Relaxed surfaces of WRh (Pmma)

Miller indices refer to the conventional cell with roughly a = 4.4 Å, b = 2.8 Å, c = 4.8 Å. A slab's termination, or an adsorbate's site, needn't be the most stable one. Unless it was free, the lattice is the bulk crystal's, which may come from another functional.

A (001) slab (6 Rh and 6 W atoms), relaxed in r2SCAN:
12
Lattice="2.7434 0 0 0 4.4284 0 0 0 27.5003" pbc="T T F"
Rh 0 1.107 7.427
W 1.372 3.321 8.142
W 1.372 1.107 9.757
Rh 0 3.321 10.495
Rh 0 1.107 12.171
W 1.372 3.321 12.927
W 1.372 1.107 14.573
Rh 0 3.321 15.329
Rh 0 1.107 17.006
W 1.372 3.321 17.744
W 1.372 1.107 19.358
Rh 0 3.321 20.073

A (100) slab (8 Rh and 8 W atoms), relaxed in r2SCAN:
16
Lattice="2.7434 0 0 0 4.8134 0 0 0 30.2394" pbc="T T F"
Rh 0 1.591 7.376
W 1.372 4.033 7.515
W 1.372 0.857 9.525
Rh 0 3.271 9.593
Rh 0 1.582 11.767
W 1.372 4.005 11.85
W 1.372 0.841 13.974
Rh 0 3.247 14.025
Rh 0 1.566 16.214
W 1.372 3.972 16.265
W 1.372 0.808 18.389
Rh 0 3.232 18.473
Rh 0 1.543 20.647
W 1.372 3.956 20.714
W 1.372 0.781 22.725
Rh 0 3.222 22.864

A (011) slab (14 Rh and 14 W atoms), relaxed in r2SCAN:
28
Lattice="4.4284 0 0 0 5.5403 0 0 0 29.8724" pbc="T T F"
Rh 1.107 2.684 7.46
W 1.107 5.431 7.56
Rh 3.321 4.273 8.145
W 3.321 1.486 8.275
Rh 1.107 1.317 9.782
W 1.107 4.111 9.751
W 3.321 0 10.552
Rh 3.321 2.784 10.569
Rh 1.107 0 12.141
W 1.107 2.759 12.184
Rh 3.321 1.461 12.963
W 3.321 4.243 12.974
W 1.107 1.429 14.527
Rh 1.107 4.187 14.531
Rh 3.321 0.101 15.342
W 3.321 2.859 15.345
W 1.107 0.045 16.898
Rh 1.107 2.828 16.91
W 3.321 1.529 17.688
Rh 3.321 4.288 17.732
Rh 1.107 1.504 19.304
W 1.107 4.289 19.32
W 3.321 0.177 20.122
Rh 3.321 2.971 20.09
W 1.107 2.803 21.597
Rh 1.107 0.015 21.728
W 3.321 4.397 22.312
Rh 3.321 1.604 22.412

A (111) slab (14 Rh and 14 W atoms), relaxed in r2SCAN:
28
Lattice="5.2093 0 0 1.4448 5.3486 0 0 0 27.6569" pbc="T T F"
Rh 1.979 5.272 7.392
W 1.253 2.428 7.541
Rh 3.804 3.207 7.707
W 3.206 0.422 7.759
Rh 5.705 4.146 9.449
W 4.925 1.492 9.476
W 3.11 4.88 9.745
Rh 2.348 2.155 9.77
W 3.562 0.469 11.606
Rh 4.255 3.16 11.556
Rh 0.942 1.146 11.885
W 1.657 3.826 11.899
Rh 2.82 2.151 13.658
W 3.539 4.813 13.681
Rh 4.709 0.147 13.999
W 5.434 2.834 13.975
Rh 1.378 1.152 15.772
W 2.108 3.82 15.758
W 3.967 1.829 16.051
Rh 4.718 4.487 16.101
Rh 5.181 0.143 17.887
W 5.864 2.767 17.912
W 2.604 0.806 18.181
Rh 3.269 3.501 18.208
W 4.323 1.876 19.898
Rh 5.17 4.439 19.95
W 2.511 5.218 20.116
Rh 1.785 2.374 20.265
